Relaxed structures: Fm-3m Al(110) on R3c BiFeO3(11-20)

4 cells of Al(110) on 1 of BiFeO3(11-20), with [1-10] along [1-10-1]; the film is strained by −0.4% and −1.2% in the plane and +1.0% along its normal. The learned potential PET-MAD placed the film on the substrate, for up to three pairs of terminations. DFT then relaxed up to 6 Å on each side of the interface, with the rest of the substrate held and the rest of the film rigid, and the same atoms of each slab alone.

The interface (Al36Bi14Fe14O42), relaxed in r2SCAN+rVV10:
106
Lattice="5.5861 0 0 0.056 7.88 0 0 0 46.08" pbc="T T F"
O 1.522 2.334 7.073
O 3.666 6.381 7.231
O 0.535 4.787 7.548
Bi 2.455 4.112 7.92
Fe 5.257 6.23 8.134
Bi 2.62 0.006 8.362
O 0.269 0.144 8.353
Fe 0.297 2.053 8.36
O 4.515 2.692 9.398
O 2.014 6.145 9.497
O 1.663 2.656 9.723
O 4.798 6.052 9.962
O 3.372 0.372 10.599
Fe 3.112 2.246 10.95
Bi 0.065 3.957 10.978
Fe 3.115 6.069 11.005
Bi 0.062 7.845 11.017
O 3.373 4.194 11.367
O 4.91 2.113 12.098
O 1.757 6.564 12.299
O 4.549 6.59 12.481
O 2.11 2.106 12.628
O 0.609 4.245 13.368
Bi 2.832 0.027 13.752
Fe 0.333 2.194 13.752
Bi 2.86 3.967 13.752
Fe 0.361 6.134 13.752
O 0.581 0.304 14.136
O 2.138 6.046 14.876
O 4.521 2.65 15.023
O 1.728 2.65 15.26
O 4.931 6.046 15.407
O 3.374 0.304 16.147
Bi 0.039 0.027 16.531
Fe 3.126 2.194 16.531
Bi 0.067 3.967 16.531
Fe 3.154 6.134 16.531
O 3.402 4.245 16.915
O 4.903 2.106 17.655
O 1.756 6.59 17.802
O 4.549 6.59 18.039
O 2.11 2.106 18.186
O 0.609 4.245 18.926
Bi 2.832 0.027 19.31
Fe 0.333 2.194 19.31
Bi 2.86 3.967 19.31
Fe 0.361 6.134 19.31
O 0.581 0.304 19.694
O 2.138 6.046 20.434
O 4.655 2.487 20.774
O 1.792 2.652 20.752
O 4.921 6.097 20.965
O 3.316 0.311 21.689
Bi 0.04 4.159 21.933
Bi 5.527 0.219 22.007
Fe 3.12 6.124 22.125
Fe 3.038 2.309 22.161
O 3.454 4.237 22.346
O 1.769 6.698 23.443
O 1.756 1.793 23.546
O 4.493 1.728 23.611
O 4.562 6.726 23.592
O 0.22 4.138 24.186
Bi 3.021 0.296 24.594
Fe 0.426 5.965 24.607
Fe 0.288 2.384 24.732
O 1.08 0.98 26.041
Bi 2.558 4.617 26.067
O 5.191 2.846 26.668
Al 0.922 7.245 26.849
Al 1.155 2.276 27.387
O 2.573 7.378 27.618
Al 4.102 6.4 27.666
Al 3.89 2.619 27.824
Al 2.537 0.587 29.086
Al 2.466 4.556 29.097
Al 5.361 4.607 29.248
Al 5.305 0.545 29.264
Al 1.145 2.59 30.464
Al 3.917 2.631 30.536
Al 1.178 6.525 30.609
Al 3.927 6.508 30.583
Al 2.514 0.648 31.964
Al 5.312 0.651 32.02
Al 2.531 4.534 32.012
Al 5.323 4.544 32.004
Al 1.127 2.588 33.454
Al 3.92 2.588 33.454
Al 1.155 6.528 33.454
Al 3.948 6.528 33.454
Al 2.511 0.616 34.901
Al 5.304 0.616 34.901
Al 2.538 4.556 34.901
Al 5.332 4.556 34.901
Al 1.128 2.587 36.286
Al 3.921 2.587 36.286
Al 1.156 6.527 36.286
Al 3.949 6.527 36.286
Al 2.51 0.617 37.759
Al 5.303 0.617 37.759
Al 2.538 4.557 37.759
Al 5.331 4.557 37.759
Al 1.128 2.589 39.1
Al 3.921 2.589 39.1
Al 1.156 6.529 39.1
Al 3.949 6.529 39.1

The strained slab of Fm-3m Al(110) alone (Al36), relaxed in r2SCAN+rVV10:
36
Lattice="5.5861 0 0 0.056 7.88 0 0 0 25.6" pbc="T T F"
Al 1.113 2.599 7.154
Al 3.906 2.599 7.154
Al 1.141 6.539 7.154
Al 3.935 6.539 7.154
Al 2.496 0.629 8.455
Al 5.289 0.629 8.455
Al 2.524 4.569 8.455
Al 5.317 4.569 8.455
Al 1.113 2.599 9.923
Al 3.906 2.599 9.923
Al 1.141 6.539 9.923
Al 3.934 6.539 9.923
Al 2.496 0.629 11.326
Al 5.289 0.629 11.326
Al 2.524 4.569 11.326
Al 5.317 4.569 11.326
Al 1.113 2.599 12.793
Al 3.906 2.599 12.793
Al 1.141 6.539 12.793
Al 3.934 6.539 12.793
Al 2.497 0.628 14.24
Al 5.29 0.628 14.24
Al 2.525 4.568 14.24
Al 5.318 4.568 14.24
Al 1.114 2.599 15.625
Al 3.908 2.599 15.625
Al 1.142 6.539 15.625
Al 3.936 6.539 15.625
Al 2.497 0.629 17.098
Al 5.29 0.629 17.098
Al 2.525 4.569 17.098
Al 5.318 4.569 17.098
Al 1.114 2.6 18.439
Al 3.907 2.6 18.439
Al 1.142 6.54 18.439
Al 3.935 6.54 18.439

The interface (Al36Bi14Fe14O42), relaxed in r2SCAN+rVV10:
106
Lattice="5.5861 0 0 0.056 7.88 0 0 0 46.08" pbc="T T F"
O 4.912 6.392 7.048
O 4.063 2.025 7.218
O 0.681 3.94 7.692
Bi 3.659 0.005 7.931
Bi 2.898 3.822 8.164
Fe 0.043 2.312 8.36
Fe 0.363 5.732 8.364
O 0.051 0.487 8.703
O 2.006 5.811 9.295
O 1.801 2.571 9.579
O 4.423 2.894 9.694
O 4.821 5.988 9.908
O 3.378 0.286 10.59
Fe 3.048 6.154 10.922
Bi 5.575 0.065 11.03
Fe 3.067 2.179 10.988
Bi 5.564 4.093 11.164
O 3.353 4.306 11.49
O 4.871 2.115 12.172
O 1.758 6.572 12.289
O 4.549 6.59 12.516
O 2.11 2.106 12.662
O 0.609 4.245 13.403
Bi 2.832 0.027 13.787
Fe 0.333 2.194 13.787
Bi 2.86 3.967 13.787
Fe 0.361 6.134 13.787
O 0.581 0.304 14.17
O 2.138 6.046 14.911
O 4.521 2.65 15.058
O 1.728 2.65 15.295
O 4.931 6.046 15.441
O 3.374 0.304 16.182
Bi 0.039 0.027 16.566
Fe 3.126 2.194 16.566
Bi 0.067 3.967 16.566
Fe 3.154 6.134 16.566
O 3.402 4.245 16.95
O 4.903 2.106 17.69
O 1.756 6.59 17.837
O 4.549 6.59 18.074
O 2.11 2.106 18.221
O 0.609 4.245 18.961
Bi 2.832 0.027 19.345
Fe 0.333 2.194 19.345
Bi 2.86 3.967 19.345
Fe 0.361 6.134 19.345
O 0.581 0.304 19.729
O 2.138 6.046 20.469
O 4.568 2.601 20.688
O 1.741 2.655 20.799
O 4.934 6.004 20.996
O 3.351 0.296 21.688
Bi 5.554 4.115 22.015
Bi 0.017 0.095 22.065
Fe 3.042 2.274 22.13
Fe 3.074 6.147 22.228
O 3.42 4.234 22.431
O 4.706 1.773 23.447
O 1.659 6.579 23.419
O 4.553 6.699 23.596
O 1.899 1.864 23.651
O 0.269 4.174 24.473
Fe 0.404 5.966 24.682
Bi 3.321 0.605 24.768
Fe 0.408 2.389 24.806
O 4.491 2.048 26.036
O 1.553 1.41 26.295
Bi 2.75 4.965 26.277
O 5.536 7.002 26.328
Al 1.448 7.639 27.103
Al 4.506 2.446 27.748
Al 1.705 2.511 27.747
Al 4.452 6.633 27.722
Al 0.319 4.481 29.081
Al 3.109 4.509 29.135
Al 3.059 0.595 29.215
Al 0.258 0.613 29.357
Al 1.706 6.433 30.542
Al 4.485 6.457 30.541
Al 1.685 2.594 30.611
Al 4.462 2.588 30.647
Al 3.058 0.556 32.022
Al 0.286 4.544 32.035
Al 0.27 0.557 32.07
Al 3.08 4.539 32.069
Al 1.664 2.544 33.505
Al 4.457 2.544 33.505
Al 1.692 6.484 33.505
Al 4.485 6.484 33.505
Al 0.255 0.573 34.953
Al 3.048 0.573 34.953
Al 0.282 4.513 34.953
Al 3.076 4.513 34.953
Al 1.665 2.543 36.338
Al 4.458 2.543 36.338
Al 1.693 6.483 36.338
Al 4.486 6.483 36.338
Al 0.254 0.573 37.81
Al 3.047 0.573 37.81
Al 0.282 4.513 37.81
Al 3.075 4.513 37.81
Al 1.665 2.545 39.152
Al 4.458 2.545 39.152
Al 1.693 6.485 39.152
Al 4.486 6.485 39.152

The interface (Al36Bi14Fe14O42), relaxed in r2SCAN+rVV10:
106
Lattice="5.5861 0 0 0.056 7.88 0 0 0 46.08" pbc="T T F"
O 1.236 6.651 6.896
O 1.953 2.045 7.252
Bi 2.511 0.028 7.895
O 0.556 4.12 7.898
Bi 2.807 3.88 8.15
Fe 0.474 5.918 8.388
Fe 0.45 2.299 8.512
O 0.591 0.458 8.822
O 2.131 5.901 9.395
O 4.46 2.699 9.492
O 1.821 2.822 9.818
O 4.902 6.094 9.833
O 3.373 0.312 10.656
Bi 0.006 0.077 11.038
Fe 3.163 2.195 11.018
Fe 3.128 6.19 10.979
Bi 5.613 4.102 11.118
O 3.432 4.306 11.436
O 4.884 2.174 12.141
O 1.757 6.551 12.303
O 4.549 6.59 12.503
O 2.11 2.106 12.649
O 0.609 4.245 13.39
Bi 2.832 0.027 13.774
Fe 0.333 2.194 13.774
Bi 2.86 3.967 13.774
Fe 0.361 6.134 13.774
O 0.581 0.304 14.157
O 2.138 6.046 14.898
O 4.521 2.65 15.044
O 1.728 2.65 15.282
O 4.931 6.046 15.428
O 3.374 0.304 16.169
Bi 0.039 0.027 16.553
Fe 3.126 2.194 16.553
Bi 0.067 3.967 16.553
Fe 3.154 6.134 16.553
O 3.402 4.245 16.936
O 4.903 2.106 17.677
O 1.756 6.59 17.824
O 4.549 6.59 18.061
O 2.11 2.106 18.207
O 0.609 4.245 18.948
Bi 2.832 0.027 19.332
Fe 0.333 2.194 19.332
Bi 2.86 3.967 19.332
Fe 0.361 6.134 19.332
O 0.581 0.304 19.715
O 2.138 6.046 20.456
O 4.544 2.672 20.611
O 1.727 2.665 20.841
O 4.921 5.967 20.984
O 3.408 0.292 21.618
Bi 5.54 4.028 21.991
Bi 5.576 0.144 22.073
Fe 3.058 2.218 22.201
Fe 3.126 6.131 22.157
O 3.396 4.241 22.469
O 4.813 1.999 23.219
O 1.793 6.628 23.514
O 1.95 1.588 23.619
O 4.537 6.772 23.647
Fe 0.47 2.371 24.606
Fe 0.339 5.923 24.6
O 5.559 4.142 24.928
Bi 2.74 0.069 25.036
Bi 3.506 4.018 25.913
O 1.233 1.552 26.135
O 1.323 6.537 26.109
O 1.541 4.034 27.69
Al 1.149 5.893 27.73
Al 1.121 2.172 27.757
Al 4.023 2.038 28.015
Al 4.058 6.007 28.014
Al 2.489 0.082 29.224
Al 5.353 0.083 29.278
Al 2.481 4.026 29.336
Al 5.22 4.018 29.47
Al 1.098 2.055 30.734
Al 1.124 5.99 30.732
Al 3.875 2.025 30.78
Al 3.906 6.02 30.779
Al 2.466 0.081 32.134
Al 5.276 0.082 32.173
Al 2.503 4.024 32.178
Al 5.259 4.022 32.219
Al 1.084 2.054 33.642
Al 3.877 2.054 33.642
Al 1.112 5.994 33.642
Al 3.905 5.994 33.642
Al 2.468 0.083 35.09
Al 5.261 0.083 35.09
Al 2.496 4.023 35.09
Al 5.289 4.023 35.09
Al 1.086 2.054 36.475
Al 3.879 2.054 36.475
Al 1.114 5.994 36.475
Al 3.907 5.994 36.475
Al 2.468 0.084 37.947
Al 5.261 0.084 37.947
Al 2.496 4.024 37.947
Al 5.289 4.024 37.947
Al 1.086 2.055 39.289
Al 3.879 2.055 39.289
Al 1.114 5.995 39.289
Al 3.907 5.995 39.289
